Relaxed point defects in Cs3AlIn2Te6 (I4/mcm)

Each is one defect in a periodic cell, named by the atoms that it adds and removes. Nearby atoms may have rearranged, and its site needn't be the most stable one. Unless it was free, the lattice is the bulk crystal's, which may come from another functional.

One interstitial In atom (Al4Cs12In9Te24, charge +3), loosely relaxed in r2SCAN+rVV10:
49
Lattice="4.5512 -4.5512 11.0605 -4.5512 4.5512 11.0605 -9.1023 -9.1023 0" pbc="T T T"
Cs -4.593 -4.3 1.89
Cs -0.1 0.03 1.886
Te -7.633 -6.001 3.776
Te -1.429 -3.095 3.896
Al -9.086 -4.578 5.483
Cs -4.521 -4.639 5.512
Al -4.499 0.001 5.483
Al -4.733 -9.322 5.613
Cs -9.136 -9.022 5.556
Al 0.045 -4.541 5.594
Te -5.981 -7.669 7.207
Te -10.57 -6.072 7.223
Te -7.637 -3.133 7.25
Te -3.03 -1.483 7.17
Te -1.414 -5.975 7.268
Te 1.523 -3.084 7.251
In -4.214 0.24 8.945
In -9.14 -4.618 9.043
Cs -9.021 -9.156 9.185
In -4.516 -9.112 9.152
Cs -4.45 -4.503 9.169
In 0.039 -4.525 9.2
Te -6.011 -10.601 11.028
Te -3.022 -7.596 10.995
Te 1.544 -6.027 11.048
Te -5.881 -1.248 11.047
Te -7.572 -5.941 11.13
Te -10.445 -3.052 11.141
Te -1.448 -3.012 11.057
Te -2.973 1.52 11.115
In -7.629 -3.135 11.878
In -4.515 -9.089 12.899
In 0.028 -4.548 12.925
Cs -4.284 -4.615 12.954
Cs 0.072 -0.131 12.959
In -9.577 -5.06 13.088
In -4.413 0.101 13.125
Te -7.795 -3.298 14.739
Te -5.962 -7.663 14.853
Te -1.413 -5.995 14.906
Te 1.492 -3.107 14.856
Te -3.069 -1.473 14.95
Te -10.827 -6.326 15.105
Cs -9.011 -9.182 16.595
Cs -4.589 -4.555 16.595
Te -7.639 -6.035 18.261
Te -1.41 -3.104 18.263
Cs -4.509 -4.462 20.223
Cs -9.113 -9.079 20.256

One interstitial In atom (Al4Cs12In9Te24, charge +1), relaxed in r2SCAN+rVV10:
49
Lattice="4.5512 -4.5512 11.0605 -4.5512 4.5512 11.0605 -9.1023 -9.1023 0" pbc="T T T"
Cs -4.486 -4.425 1.826
Cs -0.054 -0.041 1.832
Te -7.391 -6.224 3.771
Te -1.413 -3.091 3.789
Cs -4.507 -4.435 5.53
Al -4.524 -0.009 5.499
Cs -0.031 -0.047 5.528
Al -4.659 -8.896 5.58
Al -8.751 -4.934 5.706
Te -1.446 -6.001 7.198
Te 1.48 -3.098 7.198
Te -3.09 -1.426 7.243
Te -6.061 -7.538 7.326
Te -10.492 -6.11 7.312
Te -7.574 -3.161 7.271
In 0.016 -4.547 9.12
Cs -9.045 -9.104 9.211
In -4.547 -9.066 9.176
In -9.196 -4.453 9.182
Cs -4.539 -4.545 9.215
In -4.533 0.021 9.173
Te -10.827 -2.78 10.83
Te -6.014 -10.624 11.033
Te 1.511 -6.03 11.002
Te -1.456 -3.044 11.004
Te -6.056 -1.48 11.039
Te -3.007 1.522 11.039
Te -3.031 -7.59 11.065
Te -7.769 -5.79 11.245
In -4.326 -9.315 12.889
In 0.028 -4.543 12.897
Cs -4.407 -4.442 12.883
In -9.451 -4.058 12.857
Cs -0.005 -0.085 12.912
In -4.531 0.022 12.898
In -7.47 -6.003 14.283
Te -1.433 -5.991 14.835
Te 1.483 -3.117 14.846
Te -10.568 -5.857 14.86
Te -7.703 -2.914 14.895
Te -3.092 -1.42 14.856
Te -5.682 -8.179 15.065
Cs -4.517 -4.622 16.547
Al -4.542 0.011 16.565
Cs 0.026 -0.041 16.572
Te -7.718 -5.892 18.18
Te -1.422 -3.115 18.264
Cs -4.505 -4.474 20.179
Cs -0.036 -0.039 20.181

One interstitial In atom (Al4Cs12In9Te24, charge +2, atomic moments summing to 0.6 μB), relaxed in r2SCAN+rVV10:
49
Lattice="4.5512 -4.5512 11.0605 -4.5512 4.5512 11.0605 -9.1023 -9.1023 0" pbc="T T T"
Cs -4.582 -4.354 1.892
Cs -0.086 0.029 1.896
Te -7.632 -6.005 3.793
Te -1.422 -3.105 3.855
Cs -9.129 -9.035 5.544
Cs -4.512 -4.65 5.517
Al -9.087 -4.577 5.497
Al -4.495 0.022 5.492
Al -4.729 -9.318 5.631
Te -10.577 -6.062 7.212
Te -3.036 -1.451 7.173
Te -6.005 -7.69 7.263
Te -1.408 -5.987 7.256
Te -7.646 -3.142 7.262
Te 1.506 -3.096 7.254
In -4.2 0.296 8.986
In -9.155 -4.631 9.077
Cs -9.032 -9.166 9.197
In -4.534 -9.134 9.186
Cs -4.46 -4.513 9.17
In 0.04 -4.535 9.195
Te -5.732 -1.199 10.928
Te -3.021 -7.61 11.015
Te -6.034 -10.616 11.067
Te -7.604 -6.008 11.098
Te 1.54 -6.039 11.053
Te -10.525 -3.084 11.109
Te -1.458 -3.038 11.061
Te -2.861 1.645 11.114
In -7.603 -3.082 11.862
In -4.521 -9.099 12.918
Cs -4.33 -4.616 12.948
In 0.03 -4.554 12.931
Cs 0.069 -0.117 12.957
In -4.361 0.162 13.041
In -9.575 -5.064 13.054
Te -7.868 -3.373 14.797
Te 1.5 -3.099 14.844
Te -5.965 -7.663 14.864
Te -1.413 -5.989 14.911
Te -3.083 -1.461 14.907
Te -10.831 -6.313 15.113
Cs -9.012 -9.167 16.596
Cs -4.601 -4.544 16.591
Al -4.508 0.007 16.626
Te -1.4 -3.071 18.25
Te -7.656 -6.059 18.314
Cs -4.484 -4.493 20.228
Cs -0.03 0.029 20.257

Te in place of one Cs atom (Al4Cs11In8Te25, charge +1), relaxed in r2SCAN+rVV10:
48
Lattice="4.5512 -4.5512 11.0605 -4.5512 4.5512 11.0605 -9.1023 -9.1023 0" pbc="T T T"
Cs -0.027 -0.011 1.311
Cs -4.538 -4.553 1.94
Te -7.868 -6.283 4.004
Te -1.224 -2.811 4.002
Te -9.058 -9.082 4.605
Cs -4.551 -4.55 5.546
Al -4.595 -8.954 5.646
Al -9.217 -4.609 5.641
Al 0.115 -4.498 5.624
Al -4.491 -0.138 5.625
Te -1.406 -5.947 7.25
Te -10.663 -6.024 7.299
Te -7.689 -3.168 7.264
Te 1.564 -3.09 7.294
Te -3.127 -1.57 7.346
Te -5.954 -7.528 7.37
Cs 0.007 -0.009 8.736
In -4.529 -9.092 9.217
In -9.192 -4.565 9.213
In 0.078 -4.538 9.202
In -4.552 -0.025 9.211
Cs -4.539 -4.548 9.309
Te -6.167 -10.62 10.956
Te 1.512 -6.182 11.008
Te -10.648 -2.943 11.031
Te -2.939 1.513 10.961
Te -3.056 -7.724 11.216
Te -7.738 -6.004 11.16
Te -1.37 -3.1 11.156
Te -6.038 -1.394 11.199
Cs -0.004 -0.009 12.787
In -4.664 -9.305 12.946
In -4.457 0.201 12.946
In 0.158 -4.663 12.959
Cs -4.55 -4.557 12.958
In -9.266 -4.443 12.966
Te -5.96 -7.728 14.877
Te -1.401 -6.003 14.887
Te -7.697 -3.11 14.889
Te -3.136 -1.377 14.861
Te 1.724 -3.325 15.045
Te -10.837 -5.762 15.081
Cs -0.006 -0.021 16.419
Cs -4.542 -4.549 16.595
Te -7.689 -5.963 18.264
Te -1.406 -3.156 18.27
Cs 0.003 -0.007 20
Cs -4.549 -4.559 20.225

Te in place of one Cs atom (Al4Cs11In8Te25, charge +3), relaxed in r2SCAN+rVV10:
48
Lattice="4.5512 -4.5512 11.0605 -4.5512 4.5512 11.0605 -9.1023 -9.1023 0" pbc="T T T"
Cs -4.529 -4.463 1.811
Cs -0.086 -0.067 1.892
Te -7.626 -6.071 3.809
Te -1.432 -2.944 3.816
Al -9.019 -4.541 5.528
Cs -4.465 -4.453 5.509
Al -0.054 -4.435 5.483
Al -4.515 -0.026 5.539
Te -8.192 -8.519 5.628
Te -10.216 -6.39 7.028
Te -5.981 -7.686 7.171
Te -1.434 -5.915 7.239
Te 1.375 -2.893 7.167
Te -3.037 -1.401 7.24
Te -7.66 -3.138 7.264
In -9.012 -4.714 9.176
Cs -4.546 -4.459 9.211
In -0.056 -4.422 9.178
Cs -0.153 -0.118 9.244
In -4.548 -0.042 9.2
In -4.573 -9.485 9.266
Te -10.658 -3.118 10.872
Te -3.218 -7.756 11.015
Te 1.451 -5.993 10.981
Te -6.248 -10.799 11.055
Te -1.547 -3.059 11.126
Te -6.103 -1.5 11.082
Te -3.071 1.509 11.068
Te -7.66 -6.132 11.186
In -4.812 -9.194 12.859
Cs -4.537 -4.559 12.939
In -9.193 -4.432 12.856
In -4.63 0.059 12.938
In 0.042 -4.54 12.953
Cs -0.123 -0.058 12.979
Te -7.65 -3.074 14.799
Te -5.98 -7.727 14.928
Te -1.459 -5.982 14.863
Te 1.539 -3.157 14.91
Te -3.179 -1.373 14.887
Te -10.781 -5.777 15.024
Al -8.945 -4.546 16.51
Cs -4.503 -4.49 16.577
Cs -0.049 -0.108 16.601
Te -7.65 -6.039 18.23
Te -1.424 -3.141 18.305
Cs -4.53 -4.513 20.221
Cs -0.053 -0.147 20.215

Te in place of one Cs atom (Al4Cs11In8Te25, charge -1), relaxed in r2SCAN+rVV10:
48
Lattice="4.5512 -4.5512 11.0605 -4.5512 4.5512 11.0605 -9.1023 -9.1023 0" pbc="T T T"
Te -0.956 -0.355 1.44
Cs -4.558 -4.612 1.921
Te -7.64 -5.976 3.76
Te -1.459 -3.299 3.921
Cs -0.094 -0.013 5.068
Al -9.041 -4.53 5.483
Cs -4.51 -4.595 5.562
Te -6.013 -7.632 7.12
Te -10.484 -5.991 7.18
Te -7.623 -3.082 7.233
Te 1.462 -3.084 7.234
Te -3.147 -1.456 7.209
Te -1.394 -6.019 7.424
Cs -9.071 -9.093 8.988
In -4.552 -8.959 9.132
In -9.085 -4.539 9.167
Cs -4.572 -4.53 9.191
In -4.496 -0.058 9.247
In 0.066 -4.428 9.251
Te -6.018 -10.497 10.937
Te -7.586 -6.076 11.015
Te -2.918 1.396 11.047
Te -2.971 -7.533 11.054
Te -10.58 -3.087 11.075
Te -1.562 -2.992 11.067
Te -6.037 -1.509 11.136
Te 1.412 -6.015 11.354
Cs -9.02 -9.13 12.912
In -4.524 -9.103 12.876
In -9.099 -4.605 12.913
Cs -4.585 -4.57 12.958
In -4.478 0.038 12.976
In -0.284 -4.46 13.115
Te -10.53 -6.037 14.848
Te -7.635 -3.128 14.837
Te -5.967 -7.657 14.852
Te -3.062 -1.49 14.915
Te -1.605 -6.064 15.002
Te 1.186 -3.051 15.005
Al -9.095 -4.574 16.539
Cs -9.093 -9.074 16.635
Cs -4.604 -4.501 16.634
Al -0.168 -4.548 16.692
Al -4.534 -0.112 16.662
Te -7.651 -5.937 18.307
Te -1.494 -3.106 18.478
Cs -8.944 -9.099 20.268
Cs -4.517 -4.637 20.309

Te in place of one Cs atom (Al4Cs11In8Te25, charge -3), loosely relaxed in r2SCAN+rVV10:
48
Lattice="4.5512 -4.5512 11.0605 -4.5512 4.5512 11.0605 -9.1023 -9.1023 0" pbc="T T T"
Cs -4.482 -4.386 1.805
Te -0.229 -0.004 1.839
Te -7.63 -5.997 3.752
Te -1.504 -3.241 3.89
Cs -0.01 -0.126 5.357
Al -9.05 -4.563 5.475
Cs -4.615 -4.533 5.451
Al -0.141 -4.728 5.601
Te -1.73 -6.24 7.024
Te -6.027 -7.627 7.111
Te -10.503 -5.979 7.214
Te -7.613 -3.084 7.191
Te -3.176 -1.456 7.161
Te 1.247 -3.344 7.351
In -4.606 -8.972 9.134
In -9.051 -4.523 9.148
Cs -4.443 -4.524 9.132
Cs -0.024 -0.142 9.061
In -4.538 -0.066 9.191
In -0.008 -5.203 9.393
Te -6.071 -10.509 10.953
Te -7.557 -6.083 10.969
Te -10.479 -2.975 11.003
Te -3.012 1.41 11.009
Te -3.025 -7.558 11.054
Te -1.472 -3.052 11.121
Te -6.086 -1.531 11.06
Te 2.148 -5.76 11.636
In -4.544 -9.152 12.875
In -9.023 -4.511 12.864
Cs -4.516 -4.525 12.889
Cs -0.012 -0.004 12.93
In -4.574 0.052 12.945
In 0.111 -4.36 13.006
Te -5.977 -7.68 14.849
Te -10.444 -5.956 14.819
Te -1.448 -5.93 14.849
Te -7.579 -3.054 14.794
Te -3.136 -1.456 14.865
Te 1.349 -2.925 15.086
Cs -4.541 -4.586 16.55
Al -9.033 -4.502 16.513
Al -0.109 -4.467 16.623
Cs -0.141 0.104 16.721
Te -7.663 -5.928 18.304
Te -1.515 -3.093 18.42
Cs -4.577 -4.503 20.212
Cs -8.978 -9.021 20.377

Te in place of one Cs atom (Al4Cs11In8Te25, charge +2, atomic moments summing to 0.6 μB), loosely relaxed in r2SCAN+rVV10:
48
Lattice="4.5512 -4.5512 11.0605 -4.5512 4.5512 11.0605 -9.1023 -9.1023 0" pbc="T T T"
Cs -4.514 -4.484 1.801
Cs -0.037 0.019 2.035
Te -7.539 -5.84 3.614
Te -1.417 -2.994 3.861
Cs -4.457 -4.471 5.469
Al -0.054 -4.513 5.534
Al -4.562 -0.009 5.547
Te -8.394 -8.442 5.892
Te -10.135 -6.346 6.947
Te -6.002 -7.662 7.094
Te -7.652 -3.092 7.211
Te -3.055 -1.378 7.225
Te -1.485 -5.995 7.265
Te 1.4 -3.079 7.258
In -4.613 -9.352 9.219
In -8.925 -4.64 9.174
In -0.056 -4.54 9.214
Cs -4.57 -4.436 9.177
In -4.547 -0.023 9.203
Cs -0.166 -0.18 9.288
Te -3.182 -7.617 10.898
Te -10.622 -3.184 10.905
Te -6.166 -10.696 11.082
Te -7.614 -6.17 11.093
Te 1.475 -6.025 11.064
Te -1.559 -3.114 11.132
Te -6.084 -1.505 11.074
Te -3.09 1.52 11.093
In -4.681 -9.037 12.827
In -9.201 -4.607 12.884
Cs -4.567 -4.555 12.919
In 0.003 -4.565 12.984
In -4.624 0.043 12.964
Cs -0.113 -0.041 13.01
Te -7.682 -3.122 14.77
Te -6.036 -7.661 14.878
Te -1.492 -6.007 14.899
Te 1.469 -3.136 14.911
Te -3.168 -1.413 14.895
Te -10.701 -5.974 14.953
Al -4.4 -9.012 16.428
Al -9.008 -4.627 16.442
Cs -4.565 -4.491 16.59
Cs -0.031 -0.104 16.638
Te -7.689 -6.019 18.251
Te -1.457 -3.131 18.326
Cs -4.547 -4.557 20.211
Cs -0.07 -0.113 20.292

Te in place of one Cs atom (Al4Cs11In8Te25, charge -2, atomic moments summing to 0.5 μB), loosely relaxed in r2SCAN+rVV10:
48
Lattice="4.5512 -4.5512 11.0605 -4.5512 4.5512 11.0605 -9.1023 -9.1023 0" pbc="T T T"
Te -0.428 -0.075 1.731
Cs -4.519 -4.482 1.863
Te -7.634 -6 3.742
Te -1.487 -3.255 3.895
Cs -0.043 -0.075 5.278
Al -9.046 -4.555 5.468
Cs -4.564 -4.568 5.504
Te -6.023 -7.633 7.109
Te -1.55 -6.107 7.22
Te -10.503 -5.978 7.196
Te -7.611 -3.082 7.192
Te -3.16 -1.465 7.192
Te 1.365 -3.19 7.267
Cs -0.015 -0.054 9.036
In -4.586 -8.979 9.119
In -9.068 -4.514 9.144
Cs -4.502 -4.532 9.16
In -4.528 -0.075 9.219
In 0.104 -4.824 9.299
Te -6.073 -10.508 10.92
Te -3.006 -7.563 11.038
Te -7.583 -6.063 10.993
Te -10.522 -3.004 11.025
Te -2.995 1.404 11.028
Te -1.459 -3.079 11.081
Te -6.071 -1.538 11.098
Te 1.949 -5.862 11.538
In -4.54 -9.159 12.853
Cs -4.517 -4.558 12.919
In -9.079 -4.544 12.882
Cs 0.017 -0.02 12.917
In -4.545 0.034 12.958
In 0.014 -4.421 13.062
Te -5.964 -7.683 14.826
Te -10.493 -5.994 14.821
Te -7.601 -3.088 14.803
Te -1.486 -5.982 14.909
Te -3.098 -1.47 14.878
Te 1.305 -2.968 15.068
Al -9.066 -4.535 16.511
Cs -4.562 -4.55 16.578
Al -4.604 -0.126 16.643
Cs -9.162 -9.023 16.669
Al -0.115 -4.5 16.657
Te -7.651 -5.927 18.29
Te -1.491 -3.093 18.442
Cs -8.978 -9.062 20.327
Cs -4.52 -4.517 20.268

Cs in place of one Te atom (Al4Cs13In8Te23, charge +1), relaxed in r2SCAN+rVV10:
48
Lattice="4.5512 -4.5512 11.0605 -4.5512 4.5512 11.0605 -9.1023 -9.1023 0" pbc="T T T"
Cs -4.585 -4.52 1.909
Cs 0.007 -0.085 1.893
Te -7.831 -6.143 3.68
Te -1.43 -3.102 3.882
Cs -4.332 -4.645 5.531
Al 0.049 -4.501 5.605
Cs 0.044 -0.088 5.617
Al -4.458 0.103 5.686
Cs -7.817 -3.258 6.11
Te -5.962 -7.607 7.218
Te -10.453 -5.889 7.283
Te -1.406 -5.945 7.339
Te 1.509 -3.051 7.314
Te -3.142 -1.475 7.326
In -4.543 -9.101 9.137
Cs -9.099 -8.909 9.225
In 0.067 -4.479 9.226
Cs -4.571 -4.601 9.272
In -4.574 -0.029 9.293
In -8.535 -3.997 9.458
Te -6.109 -10.648 10.931
Te -3.034 -7.596 11.037
Te 1.547 -6.034 11.07
Te -1.472 -2.989 11.073
Te -6.107 -1.543 11.131
Te -3.072 1.474 11.123
Te -7.548 -6.112 11.265
Te -10.651 -3.014 11.267
In -4.607 -9.144 12.761
In 0.127 -4.425 12.858
In -9.136 -4.599 12.974
Cs -4.512 -4.582 12.972
In -4.583 -0.023 12.99
Cs -0.089 0.018 12.957
Te -6.151 -7.817 14.743
Te -1.255 -5.795 14.887
Te -7.631 -3.09 14.861
Te -3.11 -1.43 14.934
Te -10.568 -6.008 14.958
Te 1.569 -2.988 14.973
Al -5.632 -10.174 15.831
Al -9.076 -4.524 16.569
Cs -4.64 -4.32 16.595
Cs -0.093 0.043 16.675
Te -7.609 -5.969 18.271
Te -1.474 -3.132 18.402
Cs -8.913 -9.1 20.286
Cs -4.595 -4.586 20.334

Cs in place of one Te atom (Al4Cs13In8Te23, charge +3), loosely relaxed in r2SCAN+rVV10:
48
Lattice="4.5512 -4.5512 11.0605 -4.5512 4.5512 11.0605 -9.1023 -9.1023 0" pbc="T T T"
Cs -9.014 -9.067 1.861
Cs -4.499 -4.498 1.872
Te -1.375 -3.013 3.817
Te -7.746 -6.05 3.867
Cs -4.427 -4.511 5.499
Al 0.07 -4.475 5.531
Cs -8.94 -9.195 5.552
Al -4.425 0.133 5.626
Cs -8.087 -3.54 7.147
Te -5.885 -7.559 7.247
Te -1.382 -5.922 7.242
Te -3.059 -1.431 7.244
Te -10.844 -6.283 7.257
Te 1.504 -3.049 7.256
In -4.444 0.098 9.132
Cs -8.951 -9.198 9.17
In -4.46 -9.027 9.199
Cs -4.353 -4.54 9.219
In 0.065 -4.481 9.191
In -10.082 -5.524 9.879
Te -7.573 -6.012 10.982
Te -10.553 -3.017 10.993
Te -5.933 -1.371 11.019
Te -2.921 1.608 10.993
Te -5.982 -10.53 11.065
Te -2.97 -7.531 11.132
Te 1.591 -5.971 11.073
Te -1.42 -2.957 11.079
Cs -9.062 -9.015 12.927
In -4.496 -9.038 12.918
Cs -4.503 -4.494 12.929
In 0.082 -4.47 12.865
In -8.97 -4.429 12.931
In -4.523 0.054 12.995
Te -10.426 -5.876 14.845
Te -7.53 -2.986 14.838
Te -6.052 -7.734 14.932
Te -1.276 -5.81 14.918
Te 1.613 -2.948 14.939
Te -3.033 -1.364 14.86
Al -5.63 -10.172 15.803
Cs -9.212 -8.952 16.6
Al -8.987 -4.441 16.568
Cs -4.5 -4.411 16.563
Te -7.555 -5.902 18.297
Te -1.424 -3.052 18.319
Cs -9.191 -8.95 20.234
Cs -4.542 -4.356 20.278

Cs in place of one Te atom (Al4Cs13In8Te23, charge -1), relaxed in r2SCAN+rVV10:
48
Lattice="4.5512 -4.5512 11.0605 -4.5512 4.5512 11.0605 -9.1023 -9.1023 0" pbc="T T T"
Cs -9.118 -8.989 1.875
Cs -4.536 -4.761 1.95
Te -1.48 -3.133 3.82
Te -7.712 -6.037 3.853
Cs -9.077 -9.07 5.529
Cs -4.653 -4.657 5.526
Al -0.014 -4.56 5.525
Al -4.559 -0.018 5.53
Al -4.609 -9.183 5.593
Te 1.494 -3.075 7.149
Te -6.027 -7.71 7.207
Te -7.689 -3.161 7.227
Te -3.132 -1.49 7.227
Te -10.615 -6.06 7.279
Te -1.429 -5.973 7.316
Cs -4.756 -4.534 9.102
Cs -8.975 -9.116 9.183
In -9.151 -4.593 9.163
In 0.131 -4.408 9.154
In -4.501 0.018 9.182
In -4.286 -8.964 9.35
Te 1.528 -6.047 11.05
Te -6.134 -10.67 11.058
Cs -2.107 -6.652 11.056
Te -7.623 -6.066 11.05
Te -10.616 -3.072 11.065
Te -1.505 -3.029 11.064
Te -6.039 -1.476 11.06
Te -3.007 1.526 11.057
In -4.404 -8.844 12.764
Cs -8.984 -9.115 12.936
In -4.521 0.041 12.933
In -9.143 -4.601 12.952
Cs -4.758 -4.557 13.013
In 0.136 -4.42 12.96
Te -10.62 -6.054 14.836
Te -1.428 -5.978 14.802
Te -7.692 -3.159 14.889
Te -3.151 -1.479 14.872
Te -6.099 -7.691 14.961
Te 1.494 -3.081 14.964
Al -4.629 -9.162 16.523
Cs -4.639 -4.639 16.591
Cs -0.019 -0.013 16.581
Te -7.686 -6.106 18.209
Te -1.473 -3.157 18.311
Cs -9.119 -8.995 20.242
Cs -4.553 -4.771 20.165

Cs in place of one Te atom (Al4Cs13In8Te23, charge -3), loosely relaxed in r2SCAN+rVV10:
48
Lattice="4.5512 -4.5512 11.0605 -4.5512 4.5512 11.0605 -9.1023 -9.1023 0" pbc="T T T"
Cs -9.114 -9.024 1.873
Cs -4.605 -4.764 1.94
Te -1.489 -3.133 3.819
Te -7.718 -6.038 3.858
Cs -9.127 -9.039 5.525
Cs -4.558 -4.707 5.543
Al 0.035 -4.513 5.532
Al -4.594 -0.056 5.513
Te 1.658 -2.895 6.766
Te -6.022 -7.758 7.235
Te -7.689 -3.135 7.189
Te -3.129 -1.492 7.222
Te -10.617 -6.051 7.287
Te -1.364 -5.913 7.272
In -9.144 -4.567 9.137
Cs -4.666 -4.479 9.149
Cs 0.128 -0.221 9.184
In -4.51 0.017 9.167
In -4.188 -8.965 9.341
In 0.389 -4.124 9.271
Cs -2.013 -6.561 10.873
Te -7.627 -6.088 10.962
Te -10.659 -3.054 10.97
Te -3.009 1.527 11.021
Te -6.04 -10.605 11.128
Te -6.039 -1.467 11.057
Te 1.605 -6.29 11.423
Te -1.758 -2.929 11.45
In -4.27 -8.744 12.766
Cs -9.013 -9.115 12.923
In -9.243 -4.679 12.897
Cs -4.786 -4.592 13.001
In 0.064 -4.482 12.954
In -4.516 0.058 12.951
Te -10.688 -6.123 14.838
Te -6.076 -7.702 14.938
Te -1.492 -6.038 14.874
Te -7.777 -3.215 14.86
Te -3.165 -1.492 14.864
Te 1.454 -3.123 14.966
Al -4.633 -9.166 16.529
Al -9.21 -4.696 16.632
Cs -4.682 -4.547 16.599
Cs 0.009 -0.097 16.555
Te -7.715 -6.161 18.189
Te -1.482 -3.157 18.295
Cs -4.511 -4.678 20.192
Cs -0.228 0.089 20.233

Cs in place of one Te atom (Al4Cs13In8Te23, charge +2, atomic moments summing to 0.6 μB), loosely relaxed in r2SCAN+rVV10:
48
Lattice="4.5512 -4.5512 11.0605 -4.5512 4.5512 11.0605 -9.1023 -9.1023 0" pbc="T T T"
Cs -9.013 -9.067 1.861
Cs -4.491 -4.492 1.888
Te -7.73 -6.036 3.797
Te -1.421 -3.066 3.837
Cs -8.963 -9.172 5.53
Cs -4.448 -4.502 5.499
Al 0.051 -4.495 5.539
Al -4.42 0.131 5.614
Te -5.897 -7.564 7.241
Te -10.751 -6.183 7.173
Te -1.401 -5.945 7.249
Cs -8.049 -3.503 7.202
Te 1.503 -3.064 7.26
Te -3.054 -1.417 7.258
Cs -8.979 -9.12 9.178
In -4.463 -9.026 9.187
Cs -4.393 -4.523 9.235
In 0.051 -4.494 9.188
In -4.457 0.087 9.174
In -10.064 -5.518 9.929
Te -5.992 -10.531 11.043
Te -5.997 -1.44 10.984
Te -2.951 -7.508 11.078
Te -7.498 -5.987 11.073
Te 1.565 -6.008 11.053
Te -10.533 -2.951 11.074
Te -1.454 -2.982 11.063
Te -2.966 1.579 11.076
Cs -9.073 -9.008 12.913
In -4.479 -9.019 12.865
Cs -4.484 -4.497 12.936
In 0.092 -4.464 12.871
In -8.937 -4.393 12.948
In -4.548 0.02 12.972
Te -10.429 -5.867 14.836
Te -6.042 -7.718 14.861
Te -1.289 -5.84 14.935
Te -7.512 -2.969 14.896
Te 1.598 -2.96 14.887
Te -3.077 -1.412 14.888
Al -5.612 -10.154 15.752
Cs -9.194 -8.969 16.598
Al -8.997 -4.446 16.564
Cs -4.491 -4.439 16.571
Te -7.566 -5.909 18.289
Te -1.409 -3.052 18.325
Cs -9.119 -8.971 20.227
Cs -4.525 -4.394 20.289

Cs in place of one Te atom (Al4Cs13In8Te23, charge -2, atomic moments summing to 0.6 μB), relaxed in r2SCAN+rVV10:
48
Lattice="4.5512 -4.5512 11.0605 -4.5512 4.5512 11.0605 -9.1023 -9.1023 0" pbc="T T T"
Cs 0.008 -0.008 1.868
Cs -4.511 -4.76 1.952
Te -7.693 -5.986 3.753
Te -1.454 -3.119 3.834
Cs -9.103 -9.01 5.498
Cs -4.508 -4.682 5.549
Al -4.629 -9.208 5.601
Al 0.072 -4.485 5.564
Te 1.69 -2.863 6.799
Te -10.569 -6.013 7.223
Te -7.662 -3.124 7.165
Te -3.119 -1.47 7.213
Te -6.007 -7.718 7.283
Te -1.306 -5.857 7.349
In -9.117 -4.554 9.125
Cs -4.633 -4.437 9.136
Cs 0.023 -0.159 9.164
In -4.496 0.033 9.162
In 0.458 -4.065 9.336
In -4.478 -9.145 9.433
Cs -2.075 -6.643 10.922
Te -7.61 -6.08 10.958
Te -10.64 -3.05 10.967
Te -3.002 1.541 11.026
Te -6.317 -10.856 11.124
Te -6.009 -1.453 11.057
Te 1.543 -6.294 11.357
Te -1.758 -3.02 11.387
In -4.579 -9.029 12.661
In -9.235 -4.684 12.917
Cs -0.013 0.006 12.932
Cs -4.772 -4.528 13.007
In 0.068 -4.494 12.953
In -4.501 0.066 12.959
Te -6.047 -7.662 14.867
Te -10.664 -6.109 14.911
Te -1.479 -6.038 14.862
Te -7.748 -3.212 14.89
Te 1.457 -3.112 14.938
Te -3.137 -1.46 14.877
Al -4.59 -9.123 16.488
Cs 0.05 -0.054 16.546
Al -0.027 -4.591 16.56
Cs -4.657 -4.499 16.607
Te -7.684 -6.089 18.285
Te -1.456 -3.142 18.284
Cs -4.439 -4.655 20.186
Cs -0.163 0.01 20.225

Al in place of one Te atom (Al5Cs12In8Te23, charge +1), loosely relaxed in r2SCAN+rVV10:
48
Lattice="4.5512 -4.5512 11.0605 -4.5512 4.5512 11.0605 -9.1023 -9.1023 0" pbc="T T T"
Cs -4.477 -4.469 1.878
Cs -0.055 -0.107 1.862
Te -7.653 -6.078 3.581
Te -1.451 -3.126 3.841
Cs -4.652 -4.534 5.53
Al 0.015 -4.547 5.547
Cs -9.121 -9.056 5.556
Al -4.515 -9.091 5.594
Te -1.455 -5.994 7.229
Al -8.367 -3.661 7.174
Te 1.476 -3.086 7.234
Te -3.126 -1.457 7.214
Te -5.987 -7.632 7.266
Te -10.232 -5.699 7.266
In 0.013 -4.528 9.146
In -4.523 -9.105 9.158
Cs -9.104 -9.005 9.189
Cs -4.478 -4.576 9.199
In -4.583 -0.044 9.164
In -8.571 -3.951 9.769
Te -6.092 -10.647 10.945
Te -3.012 -7.581 11.009
Te 1.514 -6.025 11.017
Te -1.476 -3.034 11.03
Te -6.121 -1.564 11.02
Te -3.107 1.441 11.058
Te -7.572 -6.037 11.284
Te -10.629 -2.987 11.343
In -4.576 -9.125 12.743
Cs -4.48 -4.497 12.928
In 0.01 -4.545 12.9
Cs -0.101 -0.039 12.933
In -4.603 -0.047 12.951
In -9.113 -4.559 13.156
Te -6.101 -7.662 14.627
Te -1.448 -5.997 14.842
Te 1.459 -3.101 14.847
Te -3.124 -1.458 14.885
Te -10.564 -6.028 15.024
Te -7.607 -3.067 14.99
Al -4.74 -9.28 16.09
Al 0.003 -4.552 16.549
Cs -9.052 -9.143 16.591
Cs -4.521 -4.628 16.587
Te -7.594 -6.016 18.318
Te -1.445 -3.128 18.284
Cs -8.99 -9.113 20.269
Cs -4.564 -4.467 20.257
